Relaxed structures from a DFT study of MoCl4 adsorbed on Mo(110) precovered with 10.7 Si per nm²

They can include metastable forms and reference structures, such as a clean host or a free molecule. Learned potentials proposed many of the starting structures, and made any amorphous part.

A slab (Cl4Mo65Si12, net moment 1.2 μB), relaxed in rev-vdW-DF2 with the first 32 atoms held:
81
Lattice="10.9074 0 0 -3.6358 10.2836 0 0 0 25" pbc="T T F"
Mo 0 0 6
Mo 2.727 0 6
Mo 5.454 0 6
Mo 8.181 0 6
Mo -0.909 2.571 6
Mo 1.818 2.571 6
Mo 4.545 2.571 6
Mo 7.272 2.571 6
Mo -1.818 5.142 6
Mo 0.909 5.142 6
Mo 3.636 5.142 6
Mo 6.363 5.142 6
Mo -2.727 7.713 6
Mo 0 7.713 6
Mo 2.727 7.713 6
Mo 5.454 7.713 6
Mo 0.909 1.285 8.226
Mo 3.636 1.285 8.226
Mo 6.363 1.285 8.226
Mo 9.089 1.285 8.226
Mo 0 3.856 8.226
Mo 2.727 3.856 8.226
Mo 5.454 3.856 8.226
Mo 8.181 3.856 8.226
Mo -0.909 6.427 8.226
Mo 1.818 6.427 8.226
Mo 4.545 6.427 8.226
Mo 7.272 6.427 8.226
Mo -1.818 8.998 8.226
Mo 0.909 8.998 8.226
Mo 3.636 8.998 8.226
Mo 6.363 8.998 8.226
Mo 2.737 0 10.432
Mo 8.18 0.009 10.433
Mo 1.813 2.568 10.446
Mo 4.528 2.571 10.439
Mo 9.991 2.562 10.433
Mo 6.364 5.154 10.427
Mo -2.719 7.703 10.43
Mo 2.729 7.708 10.44
Mo 5.457 7.722 10.437
Mo 5.456 -0.001 10.491
Mo 7.264 2.574 10.464
Mo -1.812 5.133 10.487
Mo 0.915 5.141 10.45
Mo 3.639 5.138 10.491
Mo 0.009 7.709 10.46
Mo -3.632 10.281 10.488
Mo 3.585 1.306 12.613
Mo 9.042 1.313 12.619
Mo 0.028 3.802 12.591
Mo 5.517 3.809 12.581
Mo 7.246 6.466 12.605
Mo -1.75 8.952 12.559
Mo 3.676 8.979 12.592
Mo 0.9 1.267 12.729
Mo 6.362 1.292 12.742
Mo 8.168 3.855 12.729
Mo 4.569 6.444 12.705
Mo 1.788 6.471 12.662
Mo 6.373 9.014 12.724
Mo 2.726 3.857 12.787
Mo -0.91 6.419 12.769
Mo 0.916 9.008 12.761
Si 0.758 5.125 14.499
Si 4.476 2.716 14.608
Si 9.91 2.713 14.613
Si 6.194 5.171 14.59
Si 2.845 7.787 14.601
Si 8.084 7.975 14.622
Si -1.162 10.267 14.616
Si 4.401 10.268 14.621
Si 3.46 5.355 14.713
Si 4.894 0.349 14.841
Si 10.443 0.331 14.838
Si 8.549 5.579 14.842
Cl 0.814 5.177 16.641
Mo 3.12 6.669 16.851
Cl 5.012 7.897 17.181
Cl 1.603 8.209 17.596
Cl 3.923 4.725 17.815

A slab (Cl4Mo65Si12, net moment 0.7 μB), relaxed in rev-vdW-DF2 with the first 32 atoms held:
81
Lattice="10.9074 0 0 -3.6358 10.2836 0 0 0 25" pbc="T T F"
Mo 0 0 6
Mo 2.727 0 6
Mo 5.454 0 6
Mo 8.181 0 6
Mo -0.909 2.571 6
Mo 1.818 2.571 6
Mo 4.545 2.571 6
Mo 7.272 2.571 6
Mo -1.818 5.142 6
Mo 0.909 5.142 6
Mo 3.636 5.142 6
Mo 6.363 5.142 6
Mo -2.727 7.713 6
Mo 0 7.713 6
Mo 2.727 7.713 6
Mo 5.454 7.713 6
Mo 0.909 1.285 8.226
Mo 3.636 1.285 8.226
Mo 6.363 1.285 8.226
Mo 9.089 1.285 8.226
Mo 0 3.856 8.226
Mo 2.727 3.856 8.226
Mo 5.454 3.856 8.226
Mo 8.181 3.856 8.226
Mo -0.909 6.427 8.226
Mo 1.818 6.427 8.226
Mo 4.545 6.427 8.226
Mo 7.272 6.427 8.226
Mo -1.818 8.998 8.226
Mo 0.909 8.998 8.226
Mo 3.636 8.998 8.226
Mo 6.363 8.998 8.226
Mo 2.738 0.011 10.413
Mo 1.834 2.575 10.449
Mo 9.988 2.561 10.441
Mo 0.913 5.134 10.431
Mo 6.37 5.146 10.444
Mo -0.009 7.698 10.411
Mo 2.725 7.705 10.417
Mo 8.171 7.711 10.427
Mo 8.185 0.014 10.459
Mo 10.898 0.001 10.48
Mo 4.549 2.562 10.472
Mo 7.267 2.574 10.488
Mo 3.649 5.132 10.5
Mo 9.084 5.131 10.49
Mo 5.448 7.714 10.46
Mo 1.824 10.279 10.484
Mo -1.776 8.983 12.534
Mo 0.05 3.821 12.575
Mo 5.497 3.867 12.647
Mo 1.777 6.441 12.588
Mo 7.242 6.473 12.612
Mo 3.697 8.945 12.594
Mo 0.897 8.96 12.644
Mo 0.933 1.323 12.671
Mo 3.586 1.311 12.689
Mo 9.073 1.295 12.689
Mo -0.909 6.444 12.706
Mo 4.56 6.446 12.726
Mo 6.354 1.282 12.79
Mo 2.74 3.884 12.776
Mo 8.2 3.869 12.754
Mo 6.386 9.02 12.786
Si 7.794 0.017 14.593
Si 4.772 2.55 14.572
Si -0.92 2.732 14.636
Si 0.658 5.159 14.616
Si 6.228 5.22 14.627
Si -2.735 7.941 14.599
Si 2.529 7.935 14.568
Si 2.314 0.032 14.669
Si 10.686 0.402 14.797
Si 3.063 5.586 14.821
Si 8.661 5.581 14.825
Si 1.144 10.259 14.753
Mo 6.222 1.065 16.407
Cl 7.669 2.852 16.595
Cl 4.328 2.768 16.699
Cl 4.555 9.789 16.745
Cl 1.648 10.239 18.165

A slab (Cl4Mo65Si12, net moment 0.7 μB), relaxed in rev-vdW-DF2 with the first 32 atoms held:
81
Lattice="10.9074 0 0 -3.6358 10.2836 0 0 0 25" pbc="T T F"
Mo 0 0 6
Mo 2.727 0 6
Mo 5.454 0 6
Mo 8.181 0 6
Mo -0.909 2.571 6
Mo 1.818 2.571 6
Mo 4.545 2.571 6
Mo 7.272 2.571 6
Mo -1.818 5.142 6
Mo 0.909 5.142 6
Mo 3.636 5.142 6
Mo 6.363 5.142 6
Mo -2.727 7.713 6
Mo 0 7.713 6
Mo 2.727 7.713 6
Mo 5.454 7.713 6
Mo 0.909 1.285 8.226
Mo 3.636 1.285 8.226
Mo 6.363 1.285 8.226
Mo 9.089 1.285 8.226
Mo 0 3.856 8.226
Mo 2.727 3.856 8.226
Mo 5.454 3.856 8.226
Mo 8.181 3.856 8.226
Mo -0.909 6.427 8.226
Mo 1.818 6.427 8.226
Mo 4.545 6.427 8.226
Mo 7.272 6.427 8.226
Mo -1.818 8.998 8.226
Mo 0.909 8.998 8.226
Mo 3.636 8.998 8.226
Mo 6.363 8.998 8.226
Mo 2.733 0.005 10.416
Mo 1.829 2.584 10.411
Mo 4.553 2.569 10.431
Mo 7.274 2.554 10.448
Mo 9.992 2.557 10.413
Mo 0.907 5.151 10.427
Mo 6.369 5.155 10.441
Mo 2.726 7.705 10.444
Mo -1.822 5.15 10.48
Mo 3.644 5.151 10.489
Mo -0.004 7.718 10.46
Mo 5.449 7.716 10.488
Mo 8.169 7.704 10.459
Mo -3.629 10.279 10.484
Mo 1.832 10.275 10.5
Mo 4.555 10.282 10.472
Mo 0.028 3.822 12.534
Mo 0.942 1.31 12.643
Mo 3.61 1.32 12.588
Mo 5.504 3.821 12.574
Mo 1.765 6.441 12.613
Mo -1.747 8.959 12.594
Mo 3.641 8.954 12.648
Mo 9.049 1.325 12.69
Mo 8.153 3.821 12.671
Mo 2.711 3.851 12.706
Mo 7.257 6.439 12.69
Mo 0.897 8.978 12.725
Mo 6.341 1.264 12.776
Mo -0.922 6.398 12.786
Mo 4.54 6.404 12.754
Mo 6.363 9.008 12.789
Si 2.451 0.114 14.568
Si 4.446 2.802 14.615
Si 0.692 5.074 14.6
Si 6.204 5.098 14.637
Si 2.607 7.814 14.628
Si 8.035 8.072 14.593
Si 4.642 10.075 14.574
Si 9.829 2.948 14.67
Si 4.844 0.392 14.821
Si -0.199 0.642 14.752
Si 8.635 5.216 14.796
Si 3.081 5.399 14.824
Mo 6.522 9.206 16.406
Cl 5.322 7.244 16.598
Cl 7.921 0.141 16.699
Cl -2.258 7.869 16.745
Cl -0.015 0.176 18.163

A slab (Cl4Mo65Si12, net moment 0.7 μB), relaxed in rev-vdW-DF2 with the first 32 atoms held:
81
Lattice="10.9074 0 0 -3.6358 10.2836 0 0 0 25" pbc="T T F"
Mo 0 0 6
Mo 2.727 0 6
Mo 5.454 0 6
Mo 8.181 0 6
Mo -0.909 2.571 6
Mo 1.818 2.571 6
Mo 4.545 2.571 6
Mo 7.272 2.571 6
Mo -1.818 5.142 6
Mo 0.909 5.142 6
Mo 3.636 5.142 6
Mo 6.363 5.142 6
Mo -2.727 7.713 6
Mo 0 7.713 6
Mo 2.727 7.713 6
Mo 5.454 7.713 6
Mo 0.909 1.285 8.226
Mo 3.636 1.285 8.226
Mo 6.363 1.285 8.226
Mo 9.089 1.285 8.226
Mo 0 3.856 8.226
Mo 2.727 3.856 8.226
Mo 5.454 3.856 8.226
Mo 8.181 3.856 8.226
Mo -0.909 6.427 8.226
Mo 1.818 6.427 8.226
Mo 4.545 6.427 8.226
Mo 7.272 6.427 8.226
Mo -1.818 8.998 8.226
Mo 0.909 8.998 8.226
Mo 3.636 8.998 8.226
Mo 6.363 8.998 8.226
Mo 2.729 0.011 10.444
Mo 8.193 0 10.426
Mo 4.53 2.566 10.435
Mo 7.276 2.558 10.425
Mo 9.997 2.565 10.441
Mo 6.366 5.144 10.412
Mo 2.723 7.708 10.421
Mo 5.471 7.716 10.436
Mo 1.806 2.581 10.48
Mo -1.805 5.13 10.495
Mo 0.914 5.149 10.46
Mo 3.627 5.147 10.477
Mo -0.009 7.717 10.463
Mo 8.181 7.704 10.451
Mo -3.623 10.281 10.501
Mo 1.814 10.28 10.48
Mo 5.49 3.822 12.524
Mo 3.698 8.966 12.543
Mo 3.599 1.326 12.618
Mo 9.047 1.293 12.613
Mo 7.212 6.429 12.633
Mo 1.807 6.493 12.633
Mo -1.766 8.972 12.62
Mo 6.358 1.285 12.717
Mo 0.053 3.808 12.65
Mo 8.16 3.821 12.695
Mo 4.548 6.448 12.688
Mo 0.931 9.018 12.739
Mo 0.913 1.293 12.757
Mo 2.745 3.87 12.809
Mo -0.913 6.411 12.762
Mo 6.373 8.996 12.765
Si 0.828 5.183 14.523
Si 4.596 2.747 14.601
Si 9.829 2.717 14.62
Si 5.972 5.13 14.645
Si -2.687 7.744 14.565
Si 2.733 7.948 14.639
Si -0.962 10.246 14.589
Si 4.279 10.265 14.625
Si 8.469 5.276 14.732
Si 10.331 0.34 14.845
Si 5.084 0.38 14.836
Si 3.372 5.6 14.821
Cl 0.375 5.427 16.622
Mo -2.1 6.657 16.753
Cl -0.742 8.509 16.965
Cl 6.888 7.664 17.489
Cl 8.332 4.672 17.855

A slab (Cl4Mo65Si12, net moment 0.9 μB), relaxed in rev-vdW-DF2 with the first 32 atoms held:
81
Lattice="10.9074 0 0 -3.6358 10.2836 0 0 0 25" pbc="T T F"
Mo 0 0 6
Mo 2.727 0 6
Mo 5.454 0 6
Mo 8.181 0 6
Mo -0.909 2.571 6
Mo 1.818 2.571 6
Mo 4.545 2.571 6
Mo 7.272 2.571 6
Mo -1.818 5.142 6
Mo 0.909 5.142 6
Mo 3.636 5.142 6
Mo 6.363 5.142 6
Mo -2.727 7.713 6
Mo 0 7.713 6
Mo 2.727 7.713 6
Mo 5.454 7.713 6
Mo 0.909 1.285 8.226
Mo 3.636 1.285 8.226
Mo 6.363 1.285 8.226
Mo 9.089 1.285 8.226
Mo 0 3.856 8.226
Mo 2.727 3.856 8.226
Mo 5.454 3.856 8.226
Mo 8.181 3.856 8.226
Mo -0.909 6.427 8.226
Mo 1.818 6.427 8.226
Mo 4.545 6.427 8.226
Mo 7.272 6.427 8.226
Mo -1.818 8.998 8.226
Mo 0.909 8.998 8.226
Mo 3.636 8.998 8.226
Mo 6.363 8.998 8.226
Mo 8.178 0.001 10.425
Mo -0.911 2.574 10.425
Mo 1.807 2.569 10.447
Mo 4.532 2.564 10.423
Mo 6.365 5.157 10.423
Mo -2.72 7.704 10.431
Mo 5.452 7.723 10.447
Mo -0.898 10.281 10.431
Mo 7.267 2.574 10.452
Mo -1.808 5.141 10.498
Mo 3.643 5.137 10.475
Mo 0.921 5.157 10.471
Mo 0.006 7.709 10.467
Mo 2.717 7.697 10.471
Mo -3.625 10.276 10.482
Mo 1.822 10.275 10.498
Mo 3.592 1.308 12.604
Mo 9.057 1.308 12.569
Mo 0.03 3.824 12.628
Mo 5.527 3.805 12.552
Mo 7.236 6.462 12.604
Mo -1.748 8.949 12.563
Mo 3.676 8.982 12.629
Mo 0.9 1.272 12.723
Mo 6.362 1.297 12.73
Mo 2.742 3.843 12.742
Mo 8.17 3.853 12.731
Mo 4.562 6.417 12.742
Mo 1.778 6.456 12.673
Mo 6.372 9.012 12.723
Mo -0.915 6.414 12.774
Mo 0.92 9.009 12.773
Si 2.473 0.001 14.604
Si 8.052 0.095 14.576
Si 9.867 2.66 14.575
Si 4.468 2.765 14.595
Si 0.943 4.902 14.603
Si 6.153 5.149 14.595
Si 2.973 7.757 14.605
Si -2.813 7.954 14.604
Si 10.456 0.319 14.841
Si 4.875 0.397 14.845
Si 3.514 5.225 14.768
Si 8.521 5.558 14.845
Mo 2.025 6.278 16.495
Cl 0.155 7.626 16.724
Cl 0.623 4.23 16.761
Cl 3.521 8.262 16.759
Cl 3.253 5.397 18.213

A slab (Cl4Mo65Si12), relaxed in rev-vdW-DF2 with the first 32 atoms held:
81
Lattice="10.9074 0 0 -3.6358 10.2836 0 0 0 25" pbc="T T F"
Mo 0 0 6
Mo 2.727 0 6
Mo 5.454 0 6
Mo 8.181 0 6
Mo -0.909 2.571 6
Mo 1.818 2.571 6
Mo 4.545 2.571 6
Mo 7.272 2.571 6
Mo -1.818 5.142 6
Mo 0.909 5.142 6
Mo 3.636 5.142 6
Mo 6.363 5.142 6
Mo -2.727 7.713 6
Mo 0 7.713 6
Mo 2.727 7.713 6
Mo 5.454 7.713 6
Mo 0.909 1.285 8.226
Mo 3.636 1.285 8.226
Mo 6.363 1.285 8.226
Mo 9.089 1.285 8.226
Mo 0 3.856 8.226
Mo 2.727 3.856 8.226
Mo 5.454 3.856 8.226
Mo 8.181 3.856 8.226
Mo -0.909 6.427 8.226
Mo 1.818 6.427 8.226
Mo 4.545 6.427 8.226
Mo 7.272 6.427 8.226
Mo -1.818 8.998 8.226
Mo 0.909 8.998 8.226
Mo 3.636 8.998 8.226
Mo 6.363 8.998 8.226
Mo 2.749 0.002 10.439
Mo 1.833 2.561 10.4
Mo 9.971 2.56 10.411
Mo 0.909 5.144 10.392
Mo 6.355 5.149 10.43
Mo -2.718 7.7 10.415
Mo 0.007 0.002 10.451
Mo 8.156 0.008 10.505
Mo 4.554 2.541 10.461
Mo 7.26 2.569 10.479
Mo 3.641 5.157 10.47
Mo 9.082 5.153 10.466
Mo 0.004 7.714 10.462
Mo 2.722 7.724 10.481
Mo 5.447 7.722 10.473
Mo 1.828 10.272 10.528
Mo 0.037 3.851 12.491
Mo -1.751 8.966 12.544
Mo 0.882 1.284 12.638
Mo 2.676 3.838 12.628
Mo 5.472 3.825 12.581
Mo 1.754 6.425 12.621
Mo 7.246 6.444 12.608
Mo 3.573 1.315 12.656
Mo 9.132 1.341 12.663
Mo 8.182 3.87 12.714
Mo -0.917 6.435 12.744
Mo 3.7 9.021 12.697
Mo 6.403 8.957 12.674
Mo 4.521 6.412 12.784
Mo 0.949 9.064 12.828
Mo 6.439 1.315 12.955
Si 2.551 7.69 14.526
Si 4.229 2.907 14.614
Si 0.756 5.03 14.597
Si 6.177 5.129 14.577
Si -2.745 7.896 14.583
Si 1.926 0.012 14.69
Si -1.067 3.185 14.682
Si 5.051 9.844 14.661
Si 3.209 5.121 14.79
Si 8.535 5.504 14.875
Si 10.543 0.938 14.957
Si 4.198 0.477 15.08
Cl 6.912 1.923 15.374
Mo 2.781 9.847 15.658
Cl 2.099 7.607 16.681
Cl 4.499 0.402 17.299
Cl 4.127 9.974 17.626
